Relaxed crystal structures

KReN2 (P63/mmc), relaxed in r2SCAN:
{"group": "P6_3/mmc", "cell": {"a": 2.891, "c": 13.201}, "sites": [["K", "2a", 0, 0, 0], ["Re", "2d", "1/3", "2/3", 0.75], ["N", "4f", "1/3", "2/3", 0.1566]]}

LiReN2 (P63/mmc), relaxed in r2SCAN:
{"group": "P6_3/mmc", "cell": {"a": 2.808, "c": 10.725}, "sites": [["Li", "2a", 0, 0, 0], ["Re", "2d", "1/3", "2/3", 0.75], ["N", "4f", "1/3", "2/3", 0.1327]]}

NaReN2 (P-6m2), relaxed in r2SCANh:
{"group": "P-6m2", "cell": {"a": 2.835, "c": 5.969}, "sites": [["Re", "1a", 0, 0, 0], ["Na", "1f", "2/3", "1/3", 0.5], ["N", "2h", "1/3", "2/3", 0.2076]]}

AgReN2 (P-6m2), relaxed in r2SCAN:
{"group": "P-6m2", "cell": {"a": 2.844, "c": 6.706}, "sites": [["Re", "1a", 0, 0, 0], ["Ag", "1d", "1/3", "2/3", 0.5], ["N", "2h", "1/3", "2/3", 0.1824]]}

NaReN2 (P63/mmc), relaxed in r2SCAN:
{"group": "P6_3/mmc", "cell": {"a": 2.846, "c": 23.812}, "sites": [["Na", "2a", 0, 0, 0], ["Na", "2b", 0, 0, 0.25], ["Re", "4f", "1/3", "2/3", 0.6246], ["N", "4f", "1/3", "2/3", 0.0724], ["N", "4f", "1/3", "2/3", 0.1769]]}

NaReN2 (P21/m), relaxed in r2SCAN:
{"group": "P2_1/m", "cell": {"a": 5.08, "b": 2.93, "c": 6.085, "beta": 108.39}, "sites": [["Re", "2e", 0.2109, 0.25, -0.0083], ["Na", "2e", 0.733, 0.25, 0.4848], ["N", "2e", 0.9904, 0.25, 0.2312], ["N", "2e", 0.5246, 0.25, 0.8242]]}
